Relaxed structures: ReSb on amorphous SiO2

The learned potential PET-MAD made the oxide and the electrode by melting and quenching. DFT then relaxed the atoms toward forces of 0.1 eV/Å.

A periodic stack of oxide and electrode (O68Re28Sb27Si34), relaxed in r2SCAN:
157
Lattice="10.5 0 0 0 10.5 0 0 0 27.095" pbc="T T T"
O 7.215 7.648 0.159
O 5.655 5.499 0.428
Si 3.827 8.623 0.514
Si 5.512 3.943 0.837
O 7.023 3.359 0.939
O 9.702 4.057 0.942
Si 0.588 4.924 1.024
Si 6.206 6.851 1.125
O 7.491 10.147 1.123
O 1.924 4.042 1.293
O 4.949 7.835 1.374
O 3.084 9.643 1.507
Si 8.454 3.347 1.721
O 2.856 1.735 2.017
O 8.85 1.801 1.958
O 4.54 3.825 2.139
O 0.392 5.966 2.246
Si 2.988 3.319 2.277
Si 8.259 0.348 2.357
O 7.041 6.444 2.452
Si 2.849 0.247 2.643
O 9.452 9.842 2.75
O 8.15 4.106 3.127
O 1.43 10.436 3.32
O 7.252 0.547 3.605
Si 7.709 5.577 3.649
O 3.993 0.208 3.787
O 2.612 3.692 3.799
Si 0.155 6.467 3.761
O 0.511 8.028 3.845
Si 0.159 9.584 3.785
O 9.089 6.262 4.179
O 5.128 7.713 4.395
O 1.222 5.733 4.739
O 6.548 5.443 4.792
O 0.334 2.115 4.854
Si 2.443 4.717 5.031
Si 7.03 0.535 5.207
O 3.871 5.447 5.314
Si 5.245 6.301 5.257
O 10.188 10.071 5.263
Si 4.152 0.546 5.361
O 5.611 1.281 5.539
O 6.837 9.475 5.684
Si 9.943 1.078 5.811
Si 5.473 8.584 5.771
O 8.328 1.25 5.913
O 2.866 1.363 5.878
Si 1.502 2.228 6.048
O 4.276 9.617 6.15
O 1.984 3.759 6.273
O 5.552 7.18 6.644
O 0.441 1.456 7.09
Sb 1.321 8.067 7.781
Sb 9.462 6.301 7.998
Sb 9.421 9.42 9.185
Sb 0.564 4.191 9.347
Sb 7.214 0.894 9.638
Sb 3.43 0.606 9.662
Sb 6.212 8.673 9.728
Sb 3.244 6.73 9.76
Sb 7.326 4.571 10.216
Re 1.692 9.139 10.275
Re 0.398 6.899 10.365
Re 8.401 7.008 10.442
Sb 10.281 1.796 11.21
Re 4.037 9.092 11.432
Sb 3.073 2.873 11.631
Re 9.621 4.565 11.715
Re 1.748 5.176 11.66
Re 10.224 9.341 11.87
Re 8.138 0.347 12.161
Re 7.407 8.452 12.248
Re 1.95 0.383 12.271
Re 2.073 7.649 12.436
Re 9.697 6.989 12.741
Sb 4.957 6.954 12.771
Re 7.33 5.524 12.866
Sb 5.609 0.076 12.991
Sb 5.78 3.057 12.98
Re 8.54 2.74 13.207
Re 0.923 3.235 13.348
Re 3.17 5.085 13.921
Re 0.872 8.928 14.199
Re 3.348 9.872 14.282
Re 9.322 4.915 14.44
Re 1.011 6.115 14.575
Sb 9.17 0.166 14.73
Re 1.329 1.05 14.711
Sb 8.026 7.624 14.816
Re 5.793 5.845 15.079
Re 3.193 7.428 15.069
Re 7.13 3.681 15.307
Re 9.792 2.618 15.519
Re 4.557 3.337 15.453
Re 1.944 3.51 15.659
Sb 5.296 8.572 16.032
Re 3.426 1.247 16.122
Sb 6.262 1.225 16.49
Sb 1.125 7.977 16.714
Sb 3.681 5.415 16.925
Sb 0.082 5.025 17.02
Sb 1.087 1.478 17.467
Sb 7.167 5.79 17.47
Sb 8.23 2.907 17.743
Sb 4.364 0.726 18.625
Sb 5.961 8.709 18.818
Sb 4.979 6.106 19.425
O 0.32 7.974 19.995
O 1.222 2.582 20.635
O 0.685 5.336 20.848
O 1.919 10.322 20.918
Si 0.853 9.07 21.126
Si 0.172 6.829 21.208
Si 0.607 3.841 21.501
Si 1.855 1.362 21.555
O 9.999 9.773 21.677
O 9.568 3.484 21.763
O 9.168 6.718 21.835
O 3.199 2.079 22.167
O 1.145 7.795 22.173
O 7.007 3.319 22.397
O 4.035 7.387 22.506
O 6.83 7.878 22.614
O 8.655 1.151 22.74
Si 8.51 2.74 22.712
O 0.831 1.187 22.818
Si 9.992 0.281 22.932
O 1.455 3.897 22.893
O 3.884 4.753 22.906
Si 2.986 3.403 23.135
Si 8.135 6.997 23.06
Si 5.366 7.942 23.32
O 7.474 5.654 23.64
Si 3.807 6.198 23.658
Si 7.107 4.123 23.847
O 5.12 9.436 23.864
O 8.503 3.341 24.253
O 8.925 7.7 24.272
O 10.061 10.057 24.348
O 5.14 6.763 24.476
O 3.344 2.914 24.633
O 2.565 6.173 24.695
O 5.849 3.815 24.774
O 5.298 1.212 25.123
Si 9.905 8.659 25.123
Si 4.79 2.716 25.326
O 0.831 7.978 25.349
Si 5.435 10.123 25.293
O 6.957 9.772 25.695
Si 1.78 6.836 25.96
O 4.453 9.526 26.421
O 9.286 9.009 26.575
O 0.875 5.733 26.74
O 4.663 3.064 26.881
O 2.812 7.528 26.994
Si 7.732 9.149 26.968

A periodic stack of oxide and electrode (O68Re28Sb27Si34), relaxed in r2SCAN:
157
Lattice="10.5 0 0 0 10.5 0 0 0 27.625" pbc="T T T"
O 5.214 1.715 0.044
O 8.168 8.583 0.732
Si 9.569 7.768 0.821
O 3.153 0.456 1.042
Si 6.675 9.106 0.995
O 0.047 8.879 1.425
O 6.531 0.123 1.649
Si 5.765 1.543 1.55
O 9.803 6.429 1.732
O 6.129 7.966 1.979
O 6.387 2.968 2.116
O 0.995 0.562 2.231
O 1.941 6.258 2.312
O 4.116 4.605 2.375
Si 2.585 0.901 2.545
O 4.442 1.828 2.598
Si 0.018 9.895 2.664
Si 0.41 5.861 2.796
Si 5.006 3.383 2.958
O 0.372 4.248 2.969
Si 3.299 5.838 3.11
O 9.054 10.491 3.139
O 2.149 2.337 3.278
O 4.341 7.023 3.434
Si 5.859 7.575 3.499
O 3.123 10.269 3.612
Si 0.801 3 3.93
O 0.586 9.125 3.969
O 9.918 2.187 4.195
O 0.034 6.466 4.245
O 6.861 6.495 4.233
O 6.08 8.929 4.371
Si 8.96 0.911 4.503
O 5.216 3.663 4.508
O 2.766 5.397 4.547
O 7.409 1.317 4.896
Si 3.403 10.252 5.213
O 4.535 0.948 5.343
O 1.339 3.412 5.42
Si 0.488 9.541 5.529
O 9.709 0.053 5.692
Si 7.191 6.339 5.846
Si 10.392 6.608 5.844
Si 6.075 1.185 5.891
Si 2.224 4.687 5.873
O 1.91 10.273 5.916
Si 5.784 8.94 5.983
O 4.145 8.984 5.967
Si 5.209 3.931 6.117
O 8.8 6.233 6.157
O 0.187 8.146 6.314
O 6.31 5.089 6.401
O 1.091 5.694 6.537
O 3.662 4.271 6.607
O 6.527 7.643 6.592
O 5.867 2.564 6.732
O 6.379 10.285 6.677
Sb 4.26 0.255 9.63
Sb 7.624 2.495 9.817
Sb 8.36 9.342 9.793
Sb 4.973 7.196 9.909
Sb 1.47 8.027 9.976
Sb 1.516 5.13 10.108
Sb 0.397 1.465 10.159
Sb 4.342 3.43 10.162
Sb 7.679 5.976 10.688
Re 6.123 9.477 11.343
Re 3.493 8.833 11.562
Re 0.079 9.676 11.585
Re 8.36 0.803 11.771
Re 2.752 1.091 11.802
Re 5.733 1.605 11.753
Re 3.296 6.14 11.995
Re 7.609 3.476 12.348
Re 5.504 4.87 12.286
Sb 10.399 4.285 12.385
Re 8.266 8.5 12.448
Re 3.293 3.458 12.799
Re 0.399 1.622 12.864
Re 5.528 7.514 12.876
Re 8.375 6.031 13.324
Sb 0.246 7.551 13.306
Re 4.371 10.418 13.484
Re 1.692 9.901 13.644
Re 3.096 7.815 13.922
Re 6.914 10.432 13.863
Re 5.432 2.429 14.042
Re 2.068 5.349 14.071
Re 8.451 2.052 14.229
Re 9.562 10.091 14.185
Re 2.849 1.699 14.573
Sb 6.989 4.37 15.018
Sb 7.66 7.836 15.129
Sb 10.074 5.098 15.316
Re 5.122 8.531 15.279
Sb 0.355 1.744 15.631
Sb 4.124 6.026 15.877
Re 5.254 0.615 16.057
Sb 2.715 9.637 16.19
Re 7.84 0.784 16.364
Sb 3.897 3.033 16.683
Sb 9.61 9.155 16.786
Re 9.001 3.206 16.922
Sb 1.485 6.461 16.998
Re 6.405 2.547 17.522
Sb 7.193 5.218 17.822
Sb 6.363 9.134 17.751
Sb 0.977 3.89 18.255
Sb 4.44 0.475 18.759
Sb 8.644 1.322 18.972
Sb 9.103 4.234 19.656
Sb 6.113 2.326 20.102
O 9.535 8.852 20.13
O 1.906 8.15 20.675
O 7.485 7.362 20.989
Si 0.463 8.825 21.006
O 4.718 7.927 21.182
O 0.812 10.4 21.152
O 3.111 5.939 21.364
Si 3.144 7.547 21.549
Si 8.66 8.392 21.469
O 5.672 5.497 21.644
Si 6.046 7.09 21.721
O 1.398 2.28 22.058
O 10.128 8.049 22.225
O 3.672 3.622 22.29
Si 4.207 5.138 22.268
Si 0.92 0.794 22.471
O 7.894 9.357 22.559
Si 2.234 3.31 22.989
O 2.901 7.872 23.131
O 1.378 4.659 23.335
O 6.288 7.49 23.277
O 10.087 0.726 23.453
O 1.842 0.048 23.626
O 4.233 5.742 23.784
Si 7.175 8.705 23.889
O 2.538 2.599 24.399
Si 3.432 7.014 24.424
Si 0.544 0.079 24.657
O 10.269 6.33 24.666
O 6.159 9.665 24.716
Si 1.039 5.325 24.799
O 8.299 8.098 24.883
O 0.177 9.106 25.18
O 2.237 6.321 25.272
Si 9.8 7.732 25.37
O 4.26 7.97 25.422
O 0.719 1.238 25.792
Si 1.675 2.576 25.768
O 0.905 4.029 25.82
Si 5.039 9.322 25.866
O 3.964 0.022 26.125
O 2.764 2.354 26.931
O 9.895 7.36 26.932
Si 3.734 1.114 27.317
O 5.83 9.079 27.252
